Relaxed structures: HfF2Br2

In HfF2Br2, every Br atom was replaced by Cl or I. Each began in the structure of HfF2Br2, and the atoms and the lattice relaxed within its symmetry.

HfF2Br2 (Cmmm), unstable to distortion according to a learned potential, relaxed in PBE+D3(BJ) (VASP):
{"group": "Cmmm", "cell": {"a": 4.132, "b": 16.539, "c": 4.129}, "sites": [["Br", "4j", 0, 0.3485, 0.5], ["F", "2b", 0, 0.5, 0], ["F", "2d", 0, 0, 0.5], ["Hf", "2c", 0, 0.5, 0.5]]}

HfF2Cl2 (Cmmm), unstable to distortion according to a learned potential, relaxed in PBE+D3(BJ) (VASP):
{"group": "Cmmm", "cell": {"a": 4.132, "b": 15.44, "c": 4.128}, "sites": [["Cl", "4j", 0, 0.3479, 0.5], ["F", "2b", 0, 0.5, 0], ["F", "2d", 0, 0, 0.5], ["Hf", "2c", 0, 0.5, 0.5]]}

HfF2I2 (Cmmm), unstable to distortion according to a learned potential, relaxed in PBE+D3(BJ) (VASP):
{"group": "Cmmm", "cell": {"a": 4.142, "b": 18.043, "c": 4.138}, "sites": [["F", "2b", 0, 0.5, 0], ["F", "2d", 0, 0, 0.5], ["Hf", "2c", 0, 0.5, 0.5], ["I", "4j", 0, 0.3487, 0.5]]}

HfF2I2 (P2/m), held on the lattice of HfF2Br2, relaxed in PBE+D3(BJ) (VASP):
{"group": "P2/m", "cell": {"a": 4.132, "b": 4.128, "c": 8.522, "beta": 104.01}, "sites": [["F", "1f", 0, 0.5, 0.5], ["F", "1g", 0.5, 0, 0.5], ["Hf", "1h", 0.5, 0.5, 0.5], ["I", "2n", 0.3379, 0.5, 0.1751]]}
